Relaxed structures: amorphous Si69Li26Zn5 oxide

A learned potential made each cell by melting and quenching, and DFT then relaxed it at 0 K.

A cell of the glass, with its volume free (Li10O61Si27Zn2), relaxed in r2SCAN+rVV10:
100
Lattice="10.9567 0 0 0 10.9567 0 0 0 10.9567" pbc="T T T"
O 6.859 10.495 0.145
Si 5.32 0.237 0.329
O 3.912 3.13 0.265
O 10.38 5.484 0.316
Si 3.171 9.211 0.329
O 6.198 1.835 0.425
O 7.003 7.777 0.404
Si 7.812 9.198 0.439
O 9.441 0.825 0.454
Si 3.615 6.362 0.475
O 5.172 5.923 0.562
O 4.649 9.68 0.7
O 8.991 3.324 1.068
Si 4.96 2.494 1.332
O 4.382 0.953 1.58
Si 9.443 1.829 1.698
O 2.268 9.075 1.661
O 0.457 7.237 1.809
Si 10.651 5.809 1.889
O 8.401 9.283 1.94
O 3.041 6.581 1.97
O 0.023 2.105 2.247
Si 1.884 7.678 2.383
O 0.682 4.683 2.522
O 5.299 3.397 2.579
O 9.268 5.996 2.656
O 8.456 1.536 2.912
Zn 8.806 7.845 3.033
Li 6.838 2.366 3.219
Si 0.556 3.228 3.25
Li 4.139 10.844 3.267
Li 7.592 10.916 3.348
Li 4.391 4.679 3.707
O 5.879 0.742 3.923
O 1.946 2.749 3.888
O 1.777 7.784 3.961
Li 9.014 5.494 4.431
O 10.481 3.503 4.486
O 4.171 7.098 4.683
O 3.481 9.703 4.72
O 8.758 7.379 4.87
Si 2.973 8.237 4.971
O 8.119 3.783 5.148
O 6.199 5.536 5.131
Si 5.304 1.27 5.294
O 3.686 1.531 5.338
Si 2.739 2.873 5.309
O 3.495 4.261 5.385
Si 9.468 2.891 5.561
O 10.162 9.531 5.599
O 9.493 1.267 5.655
O 5.92 2.729 5.713
Si 5.371 6.857 5.719
O 7.726 10.285 5.732
Si 6.693 4.122 5.863
Si 9.679 7.988 6.033
O 6.04 8.303 6.02
Si 9.233 10.726 6.201
O 10.949 7.029 6.269
Li 3.413 10.575 6.386
O 5.438 0.11 6.461
O 2.455 7.874 6.464
O 1.689 2.69 6.568
Si 6.426 9.78 6.624
Li 2.851 5.42 6.715
O 9.752 3.447 7.033
O 4.754 6.293 7.154
O 6.732 4.535 7.431
Si 1.133 7.409 7.407
O 8.856 8.034 7.468
O 9.35 10.553 7.83
O 2.524 0.81 8.148
Si 1.612 2.148 8.09
O 1.717 6.073 8.083
O 3.938 9.582 8.05
Si 5.591 5.361 8.221
O 6.924 9.608 8.165
Li 3.514 7.825 8.292
O 0.698 8.574 8.372
Si 8.506 9.282 8.449
Si 9.637 2.715 8.484
O 0.093 1.846 8.558
O 8.277 1.944 8.714
O 4.564 4.351 8.931
Si 3.473 10.735 9.008
O 2.195 3.238 9.147
O 6.215 6.453 9.215
Li 0.484 10.005 9.413
O 9.743 3.986 9.501
Li 0.838 5.414 9.605
O 4.654 0.553 9.803
Si 3.386 3.93 9.966
O 8.779 9.127 10.042
O 2.441 10.185 10.213
Zn 7.876 1.281 10.416
O 2.722 5.272 10.626
O 3.362 7.73 10.58
Si 6.576 6.355 10.794
Si 9.145 4.463 10.923
O 7.722 5.237 10.894

A cell of the glass, with its volume free (Li10O61Si27Zn2), relaxed in r2SCAN+rVV10:
100
Lattice="11.0239 0 0 0 11.0239 0 0 0 11.0239" pbc="T T T"
Si 1.494 1.984 0.097
O 7.304 3.573 0.247
O 9.527 6.666 0.335
O 4.213 7.098 0.494
O 6.787 6.32 0.636
Si 7.989 7.444 0.559
O 4.893 4.495 0.696
Li 1.318 9.589 0.713
Si 5.812 3.157 0.789
Si 5.258 6.031 1.094
O 1.579 7.67 1.072
Zn 0.119 6.683 1.637
O 1.245 1.855 1.694
O 9.649 1.88 1.695
O 0.066 10.469 1.783
Si 10.921 1.002 2.112
O 8.22 7.903 2.102
O 5.944 2.698 2.321
Li 9.89 3.604 2.298
O 0.162 5.009 2.507
O 5.261 6.127 2.732
O 2.772 5.312 3.123
Si 1.297 4.9 3.646
Si 8.696 7.942 3.629
Li 11.02 10.017 3.587
O 10.287 7.456 3.673
O 0.034 1.024 3.806
Si 5.615 2.803 3.884
Si 4.196 5.554 3.88
O 8.943 9.541 3.964
Li 5.719 7.705 4.166
O 8.142 0.995 4.289
O 1.254 3.417 4.29
O 4.662 4.027 4.259
O 6.348 10.068 4.336
O 5.053 1.358 4.37
O 3.837 9.798 4.399
O 9.709 3.132 4.543
O 7.048 3.263 4.585
O 7.676 7.235 4.629
O 1.337 8.738 4.557
Si 0.141 2.343 4.736
Si 7.881 10.499 4.689
Li 7.131 5.316 4.884
O 1.042 5.995 4.855
Si 0.378 7.446 4.91
Si 4.994 10.841 4.862
Si 8.343 2.41 5.037
O 4.357 6.63 5.026
Si 2.534 9.543 5.397
O 2.047 0.057 5.566
O 0.373 1.865 6.263
O 10.693 7.679 6.322
O 8.067 10.365 6.265
O 4.928 10.879 6.483
O 8.518 2.21 6.62
O 2.886 2.416 6.589
O 6.961 5.186 6.638
Si 1.81 1.185 6.72
Li 7.412 7.013 6.709
Li 4.01 7.197 6.812
O 2.849 8.775 6.76
O 4.322 4.596 7.254
Si 5.773 5.282 7.693
Si 3.272 3.482 7.753
O 8.771 8.448 7.823
Si 8.107 9.901 7.808
Si 5.562 0.014 7.947
Si 10.402 8.154 7.853
O 6.481 1.348 7.957
Si 8.068 1.633 8.039
O 5.542 6.845 8.03
O 1.822 0.491 8.139
O 6.545 9.758 8.244
O 1.914 4.19 8.34
O 0.161 9.421 8.349
O 8.796 0.212 8.492
Zn 2.18 9.589 8.454
O 10.551 6.869 8.813
Li 0.079 0.287 8.937
O 3.915 2.624 8.951
O 6.187 4.338 9.007
O 4.519 0.078 9.15
O 8.402 2.686 9.204
Li 6.171 8.06 9.352
O 8.553 5.252 9.477
Si 7.565 4.01 9.723
Si 1.62 4.644 9.876
Si 9.931 5.918 9.93
Si 4.074 1.416 9.984
O 2.339 6.06 10.093
O 2.699 8.766 10.077
O 0.026 4.815 10.237
O 0.211 1.589 10.272
O 7.688 8.455 10.444
O 2.776 0.997 10.82
Li 9.517 1.908 10.874
O 2.089 3.498 10.895
Si 2.695 7.416 10.929
O 5.268 1.893 10.98

A cell of the glass, with its volume free (Li10O61Si27Zn2), relaxed in r2SCAN+rVV10:
100
Lattice="11.0155 0 0 0 11.0155 0 0 0 11.0155" pbc="T T T"
Li 10.72 4.769 0.149
Si 10.967 8.074 0.075
O 1.703 1.157 0.307
O 6.215 1.215 0.562
Li 5.038 2.768 0.617
O 3.966 7.71 0.607
O 2.83 3.347 0.828
O 10.449 0.211 0.998
Si 5.5 7.354 1.029
O 7.743 4.393 1.105
Si 2.37 4.878 1.174
Li 6.851 10.452 1.298
O 0.852 5.208 1.496
Si 0.744 0.938 1.591
O 10.837 8.261 1.651
O 5.778 6 1.828
O 5.904 8.644 1.996
O 0.285 2.299 2.345
Si 6.594 4.651 2.252
Li 6.571 1.628 2.444
O 5.627 3.382 2.384
O 3.261 5.315 2.466
O 1.532 11.007 2.635
Zn 0.184 6.563 2.685
O 7.569 0.067 2.845
Li 9.19 8.354 2.774
O 9.357 6.537 3.137
O 3.926 10.054 3.133
Li 0.42 9.409 3.214
Li 4.163 3.755 3.424
Si 5.004 8.878 3.386
O 4.308 7.445 3.648
O 9.776 4.021 3.707
O 7.309 4.947 3.683
Si 3.101 6.387 3.709
Si 10.509 2.589 3.752
O 1.687 7.109 3.772
Si 2.609 10.727 3.847
O 9.735 9.755 3.864
Si 8.845 5.324 4.041
Si 8.708 10.984 3.962
O 9.471 1.42 4.053
O 3.107 1.147 4.488
O 5.941 9.262 4.627
O 1.818 9.774 4.816
O 0.637 2.649 4.906
O 3.26 5.332 4.929
O 5.617 0.886 5.066
O 4.495 3.245 5.405
O 7.956 10.775 5.443
Si 4.266 1.621 5.521
Si 6.383 10.534 5.538
O 8.955 5.741 5.618
Zn 1.755 8.088 5.71
Li 10.144 9.369 5.763
O 10.956 7.539 6.009
Si 3.559 4.374 6.168
O 0.262 4.853 6.253
Si 0.748 3.335 6.362
Si 10.311 6.145 6.441
O 3.47 7.655 6.424
O 2.32 3.518 6.745
O 10.53 10.721 6.87
O 5.868 10.227 7.038
O 3.929 1.388 7.067
O 4.168 5.235 7.419
O 0.024 2.375 7.468
Si 4.179 6.928 7.62
Si 0.121 0.719 7.848
O 10.048 6.117 8.036
O 5.744 7.231 7.994
O 1.702 0.476 8.21
Si 3.174 1.021 8.447
Si 5.688 10.65 8.577
O 6.578 0.942 8.919
O 8.153 7.646 8.939
O 3.419 7.295 9.003
O 4.149 10.896 9.053
Si 6.583 7.868 9.223
Li 10.131 2.756 9.317
Li 4.338 4.211 9.274
Si 9.142 6.426 9.299
O 10.395 0.802 9.354
O 3.097 2.352 9.435
O 6.212 9.412 9.469
O 8.366 5.06 9.681
O 8.164 2.591 10.228
O 0.651 3.401 10.239
O 10.335 9.308 10.243
O 5.862 3.97 10.258
Si 7.258 1.217 10.38
Si 7.416 4.053 10.547
Si 2.913 7.179 10.503
Si 9.892 10.826 10.54
Si 1.959 2.602 10.629
O 10.132 6.735 10.57
O 6.357 7.204 10.688
O 1.504 7.909 10.663
O 8.284 10.971 10.665
O 2.841 5.58 10.786

A cell of the glass, with its volume free (Li10O61Si27Zn2), relaxed in r2SCAN+rVV10:
100
Lattice="11.0289 0 0 0 11.0289 0 0 0 11.0289" pbc="T T T"
Si 1.563 1.044 0.026
Si 7.478 9.68 0.136
Si 6.077 5.18 0.344
O 5.743 6.723 0.255
O 2.605 2.228 0.41
O 8.079 2.496 0.467
O 1.11 8.513 0.532
Li 4.133 7.463 0.923
Li 10.135 2.311 1.008
Si 0.708 7.039 1.139
O 0.426 0.723 1.159
O 1.88 6.006 1.357
Zn 1.979 4.092 1.593
O 6.682 9.746 1.551
O 6.44 4.585 1.837
Li 3.184 10.369 1.843
O 0.297 3.228 2.195
O 4.204 8.849 2.277
O 10.058 9.901 2.341
O 10.802 7.337 2.425
Si 0.368 10.844 2.545
Si 5.545 9.612 2.686
O 3.402 3.872 2.819
O 1.708 10.098 2.888
O 5.057 0.133 3.111
Si 9.85 8.465 3.093
O 8.381 7.833 3.236
Si 6.664 4.907 3.371
Li 2.646 8.644 3.622
O 0.087 0.959 3.718
Si 0.252 2.61 3.669
O 6.191 6.42 3.672
O 8.224 4.798 3.861
O 6.23 9.017 4.041
Si 7.096 7.663 4.211
Si 3.099 3.36 4.278
O 5.943 3.784 4.316
O 9.966 2.985 4.512
Si 4.806 0.712 4.607
O 3.766 1.929 4.63
O 1.502 3.121 4.561
O 10.286 8.833 4.609
O 1.651 7.662 5.001
Si 8.951 4.051 5.088
O 6.169 1.317 5.295
O 3.457 4.501 5.443
Li 2.135 5.958 5.387
O 4.213 10.547 5.518
Si 6.34 2.894 5.617
Si 0.375 8.333 5.649
Li 10.796 0.38 5.721
O 7.443 7.367 5.772
O 7.898 3.174 6.001
O 9.683 5.105 6.038
O 5.294 6.065 6.516
O 0.628 9.734 6.488
Si 4.466 4.721 6.729
O 5.403 3.396 6.844
O 10.639 7.435 6.785
O 5.53 8.663 6.85
Si 4.431 9.79 6.923
O 1.101 5.339 7.035
Si 6.343 7.253 7.005
Si 10.575 5.879 7.1
O 10.537 1.435 7.31
O 3.031 9.114 7.35
Li 8.688 1.803 7.575
Si 1.669 9.88 7.721
O 1.939 0.427 7.845
O 1.687 2.936 7.903
O 3.491 4.852 8.024
O 4.826 10.892 8.067
Si 0.827 1.587 8.168
Si 1.936 4.482 8.167
O 6.802 7.065 8.482
O 7.416 0.563 8.608
O 10.032 5.613 8.603
O 1.137 9.245 9.13
Si 5.999 11.004 9.136
O 8.191 2.756 9.189
O 1.329 4.888 9.625
Li 5.261 7.777 9.743
O 0.62 1.456 9.798
Si 10.824 5.276 9.98
O 6.224 9.659 10.017
Li 7.602 7.001 10.134
Si 7.629 1.436 10.17
O 5.865 1.261 10.261
O 3.479 8.287 10.296
Li 10.228 8.551 10.394
Si 2.163 9.105 10.449
Si 8.451 3.727 10.484
O 7.606 5.068 10.622
O 10.052 4.02 10.661
O 5.08 4.155 10.673
O 8.221 0.108 10.948
O 10.726 6.558 10.935
O 8.48 8.488 10.926
O 2.447 10.69 10.914
Zn 4.425 2.488 10.959

A cell of the glass, with its volume free (Li10O59Si26Zn2), relaxed in r2SCAN+rVV10:
97
Lattice="10.9752 0 0 0 10.9752 0 0 0 10.9752" pbc="T T T"
O 1.344 2.191 0.127
Si 10.921 3.032 0.143
Li 4.947 0.971 0.186
Si 0.716 5.756 0.256
O 0.196 10.829 0.321
Si 4.648 8.794 0.465
Si 9.676 0.371 0.633
Li 8.901 6.382 0.628
O 5.636 7.467 0.551
O 9.775 2.007 0.741
Si 5.147 5.925 0.654
O 5.432 10.138 0.714
Li 6.338 2.934 0.848
O 0.135 4.367 1.017
O 6.363 4.944 1.081
Li 7.141 10.377 1.262
O 1.442 6.583 1.46
O 3.391 8.45 1.473
O 4.78 2.268 1.573
O 3.964 5.872 1.811
O 9.103 10.686 2.016
Si 2.839 7.059 2.081
O 8.623 5.663 2.289
Si 7.254 4.907 2.524
O 2.83 0.736 2.556
O 7.485 3.237 2.651
Si 3.992 1.866 2.852
Li 10.216 4.727 3.055
O 0.422 10.772 3.232
Si 9.82 0.066 3.447
Li 4.346 4.836 3.484
O 3.187 3.155 3.584
Si 1.936 0.08 3.727
O 6.207 5.381 3.665
O 2.716 7.237 3.678
O 9.384 1.582 3.762
Si 8.229 2.716 4.03
O 4.855 1.294 4.122
O 5.066 8.415 4.103
O 0.651 3.712 4.223
O 2.659 9.782 4.379
Si 3.53 8.412 4.52
O 9.276 10.013 4.535
Si 1.942 2.905 4.645
O 8.896 4.02 4.648
Zn 6.098 6.99 4.734
O 1.724 1.259 4.855
O 7.169 2.075 5.055
O 10.453 7.72 5.3
Si 5.692 1.604 5.461
Zn 10.478 3.798 5.8
Si 9.747 9.114 5.781
Li 8.287 5.303 5.924
O 4.029 5.278 6.127
O 1.535 6.083 6.056
O 3.401 7.928 6.078
O 2.425 3.239 6.161
O 5.846 0.239 6.28
O 7.084 6.644 6.294
O 5.012 2.779 6.383
Si 0.056 6.649 6.42
Li 0.76 0.804 6.602
Si 2.998 6.48 6.63
O 10.021 5.456 6.665
O 8.446 8.876 6.664
O 10.887 9.924 6.676
Si 3.808 3.772 6.79
O 10.613 2.321 6.961
O 5.961 8.751 7.346
Si 7.343 7.837 7.358
Si 5.75 10.317 7.606
O 0.248 7.533 7.769
Si 0.308 9.139 8.123
O 3.062 6.482 8.245
O 4.271 10.63 8.198
O 1.88 9.497 8.331
O 3.535 3.932 8.386
Si 10.287 2.131 8.498
O 6.927 10.749 8.649
O 8.757 1.642 8.713
O 7.898 7.539 8.811
O 0.458 0.996 8.946
Li 9.77 7.282 9.149
O 10.228 9.326 9.249
Si 3.189 9.918 9.155
Si 3.217 5.257 9.3
Li 8.414 9.338 9.294
Si 7.573 0.952 9.579
O 10.51 3.355 9.571
O 3.908 8.74 9.971
O 2.684 0.099 10.215
O 1.881 5.208 10.205
O 4.515 5.434 10.24
Si 1.222 0.74 10.383
O 6.533 1.818 10.358
O 10.45 6.5 10.641
O 8.417 10.934 10.659

A cell of the glass, with its volume free (Li10O61Si27Zn2), relaxed in r2SCAN+rVV10:
100
Lattice="10.8733 0 0 0 10.8733 0 0 0 10.8733" pbc="T T T"
O 5.004 4.572 0.111
Si 10.713 1.966 0.22
Si 3.508 4.951 0.215
O 4.048 1.675 0.514
O 9.692 0.768 0.643
O 1.332 1.397 0.652
O 2.469 3.758 0.746
Zn 10.671 7.61 0.698
O 3.177 9.736 0.754
O 10.386 3.397 0.934
Si 5.506 1.235 1.034
Si 9.298 4.622 1.026
O 7.89 9.732 0.987
Li 1.411 9.8 0.982
Si 4.63 9.362 1.107
Si 2.657 2.197 1.15
O 10.186 5.928 1.291
O 3.122 6.122 1.313
Si 9.285 10.356 1.55
O 6.249 2.495 1.73
O 10.402 9.235 1.748
Li 1.094 4.956 1.763
O 5.408 10.699 1.905
O 4.87 8.018 2.023
O 8.315 4.046 2.194
Si 3.678 7.006 2.543
O 2.698 1.995 2.759
Si 6.938 3.513 2.819
O 8.771 0.047 3.012
O 2.473 7.958 3.055
O 6.146 4.865 3.205
Li 6.876 10.36 3.256
O 0.228 1.223 3.418
O 1.285 5.28 3.482
O 2.124 10.4 3.593
Si 1.81 1.087 3.76
O 4.119 6.184 3.885
Si 9.913 0.353 4.173
O 6.926 2.626 4.192
Si 2.637 9.032 4.246
Li 9.88 8.171 4.263
Si 5.136 5.086 4.461
O 4.15 9.28 4.73
O 5.072 0.881 4.842
O 4.564 3.578 4.794
O 10.201 4.083 4.889
Si 0.758 4.926 4.886
O 10.378 9.895 4.863
O 9.215 1.46 5.121
Si 5.607 2.373 5.149
O 6.619 9.675 5.08
O 2.113 1.504 5.283
O 8.402 7.485 5.254
O 1.841 8.449 5.523
Si 5.125 10.269 5.576
Si 9.703 2.836 5.787
O 1.799 4.079 5.844
O 5.862 5.573 5.838
O 0.346 6.295 5.812
Si 7.505 8.577 5.963
Si 1.71 2.577 6.432
Li 9.293 6.043 6.536
Si 1.426 7.274 6.544
O 8.409 3.364 6.577
O 5.967 2.498 6.73
Li 10.581 9.564 6.694
O 0.078 2.445 6.765
O 6.342 7.92 6.95
O 8.473 9.494 6.87
O 2.623 6.338 7.101
O 4.826 10.353 7.124
Si 6.154 6.335 7.239
Si 7.378 2.53 7.51
O 7.856 1.049 7.811
O 2.37 2.154 7.808
O 0.799 8.111 7.792
Li 3.475 0.551 7.928
O 7.494 5.865 8.02
Si 8.646 10.543 8.081
O 10.211 10.653 8.207
O 9.836 4.962 8.343
O 4.938 6.192 8.281
Si 3.374 6.443 8.538
Li 4.895 9.043 8.487
Zn 0.852 0.912 8.589
Li 0.285 3.737 8.553
O 2.098 10.328 8.702
O 7.399 3.437 8.858
Si 8.386 4.806 8.926
O 3.166 8 8.99
Si 1.698 8.821 9.051
O 7.83 9.822 9.287
O 10.732 2.249 9.539
O 2.804 5.439 9.662
O 0.881 8.537 10.386
Li 6.513 3.783 10.596
O 8.326 4.876 10.587
O 5.622 9.208 10.621
Si 6.971 10.123 10.583
O 6.471 0.817 10.651
